Relaxed surfaces of LaPrSn6 (Fm-3m)

Miller indices refer to the conventional cell with roughly a = 9.6 Å. A slab's termination, or an adsorbate's site, needn't be the most stable one. Unless it was free, the lattice is the bulk crystal's, which may come from another functional.

A (111) slab (2 La, 2 Pr and 12 Sn atoms), relaxed in RPBE with the first 8 atoms held:
16
Lattice="6.868 0 0 -3.434 5.9479 0 0 0 24.0516" pbc="T T F"
Sn 0 1.983 10.624
Pr 3.434 1.983 10.624
Sn -1.717 4.957 10.624
Sn 1.717 4.957 10.624
Sn 1.717 0.991 13.428
Sn 5.151 0.991 13.428
La 0 3.965 13.428
Sn 3.434 3.965 13.428
Sn -1.583 3.051 7.835
Sn 1.583 3.051 7.835
Sn 0 5.793 7.835
La 0 0 8.003
Pr 0 0 16.001
Sn 3.434 0.176 16.227
Sn 1.869 2.886 16.227
Sn 4.999 2.886 16.227

A (111) slab (2 La, 2 Pr and 12 Sn atoms), relaxed in RPBE with the first 8 atoms held:
16
Lattice="6.868 0 0 -3.434 5.9479 0 0 0 24.0516" pbc="T T F"
Sn 3.434 0.176 6.575
Sn 1.869 2.886 6.575
Sn 4.999 2.886 6.575
Pr 0 0 6.8
Sn 1.717 0.991 9.374
Sn 5.151 0.991 9.374
La 0 3.965 9.374
Sn 3.434 3.965 9.374
Pr 3.434 1.983 12.011
Sn 0 2.096 12.274
Sn -1.618 4.9 12.274
Sn 1.618 4.9 12.274
La 0 0 14.81
Sn 3.434 0.088 15.023
Sn 1.793 2.93 15.023
Sn 5.075 2.93 15.023

A (111) slab with H added as an adsorbate (1 H, 2 La, 2 Pr and 12 Sn atoms), relaxed in RPBE with the first 8 atoms held:
17
Lattice="6.868 0 0 -3.434 5.9479 0 0 0 24.0516" pbc="T T F"
Sn -1.583 3.051 6.585
Sn 1.583 3.051 6.585
Sn 0 5.793 6.585
La 0 0 6.753
Sn 0 1.983 9.374
Pr 3.434 1.983 9.374
Sn -1.717 4.957 9.374
Sn 1.717 4.957 9.374
Sn 1.74 1.008 12.145
La 0.023 4.013 12.11
Sn 5.156 1.036 12.174
Sn 3.453 3.792 12.222
Pr -3.305 5.849 14.782
Sn 1.909 2.828 14.89
Sn 5.018 2.736 14.986
Sn 0.034 5.924 15.031
H -1.443 5.757 16.292

A (111) slab with H added as an adsorbate (1 H, 2 La, 2 Pr and 12 Sn atoms), relaxed in RPBE with the first 8 atoms held:
17
Lattice="6.868 0 0 -3.434 5.9479 0 0 0 24.0516" pbc="T T F"
Sn -1.583 3.051 6.585
Sn 1.583 3.051 6.585
Sn 0 5.793 6.585
La 0 0 6.753
Sn 0 1.983 9.374
Pr 3.434 1.983 9.374
Sn -1.717 4.957 9.374
Sn 1.717 4.957 9.374
Sn 1.716 1.002 12.093
Sn 5.152 1.002 12.093
Sn 3.434 3.733 12.202
La 0 4.008 12.183
Pr 3.434 5.857 14.615
Sn 1.908 2.707 14.929
Sn 4.96 2.707 14.929
Sn 0 5.856 15.223
H 0 5.73 17.004

A (111) slab with H added as an adsorbate (1 H, 2 La, 2 Pr and 12 Sn atoms), relaxed in RPBE with the first 8 atoms held:
17
Lattice="6.868 0 0 -3.434 5.9479 0 0 0 24.0516" pbc="T T F"
Sn 3.434 0.176 6.575
Sn 1.869 2.886 6.575
Sn 4.999 2.886 6.575
Pr 0 0 6.8
Sn 1.717 0.991 9.374
Sn 5.151 0.991 9.374
La 0 3.965 9.374
Sn 3.434 3.965 9.374
Pr 3.433 1.983 11.985
Sn 0.028 2.074 12.235
Sn 1.652 4.887 12.235
Sn -1.604 4.892 12.28
La -3.429 5.945 14.837
Sn 3.435 0.171 14.987
Sn 1.767 2.945 14.982
Sn 5.003 2.888 14.987
H -1.491 4.826 15.738

A (111) slab with CO added as an adsorbate (1 C, 2 La, 1 O, 2 Pr and 12 Sn atoms), relaxed in RPBE with the first 8 atoms held:
18
Lattice="6.868 0 0 -3.434 5.9479 0 0 0 24.0516" pbc="T T F"
Sn -1.583 3.051 6.585
Sn 1.583 3.051 6.585
Sn 0 5.793 6.585
La 0 0 6.753
Sn 0 1.983 9.374
Pr 3.434 1.983 9.374
Sn -1.717 4.957 9.374
Sn 1.717 4.957 9.374
La 0.011 3.972 12.094
Sn 1.825 1.053 12.195
Sn 5.06 1.058 12.198
Sn 3.446 3.853 12.198
Pr 0.039 0.022 14.733
Sn 3.459 0.17 14.943
Sn 1.877 2.911 14.943
Sn 5.025 2.901 14.968
C 0.495 0.286 17.348
O 0.704 0.407 18.471

A (111) slab with CO added as an adsorbate (1 C, 2 La, 1 O, 2 Pr and 12 Sn atoms), relaxed in RPBE with the first 8 atoms held:
18
Lattice="6.868 0 0 -3.434 5.9479 0 0 0 24.0516" pbc="T T F"
Sn 3.434 0.176 6.575
Sn 1.869 2.886 6.575
Sn 4.999 2.886 6.575
Pr 0 0 6.8
Sn 1.717 0.991 9.374
Sn 5.151 0.991 9.374
La 0 3.965 9.374
Sn 3.434 3.965 9.374
Pr 3.451 1.973 12.055
Sn 0.021 2.077 12.218
Sn -1.616 4.898 12.211
Sn 1.646 4.892 12.218
La -3.363 5.907 14.823
Sn -1.577 2.997 14.934
Sn 0.051 5.815 14.934
Sn 1.614 3.033 14.97
C -2.476 5.395 17.351
O -2.106 5.181 18.419

A (111) slab (2 La, 2 Pr and 12 Sn atoms), relaxed in RPBE with the first 8 atoms held:
16
Lattice="6.868 0 0 -3.434 5.9479 0 0 0 24.0516" pbc="T T F"
Sn -1.583 3.051 6.585
Sn 1.583 3.051 6.585
Sn 0 5.793 6.585
La 0 0 6.753
Sn 0 1.983 9.374
Pr 3.434 1.983 9.374
Sn -1.717 4.957 9.374
Sn 1.717 4.957 9.374
La 0.002 3.967 12.089
Sn 1.806 1.043 12.18
Sn 5.067 1.043 12.186
Sn 3.437 3.866 12.186
Pr 0.011 0.006 14.679
Sn 3.443 0.168 14.95
Sn 1.867 2.897 14.95
Sn 5.013 2.894 14.957
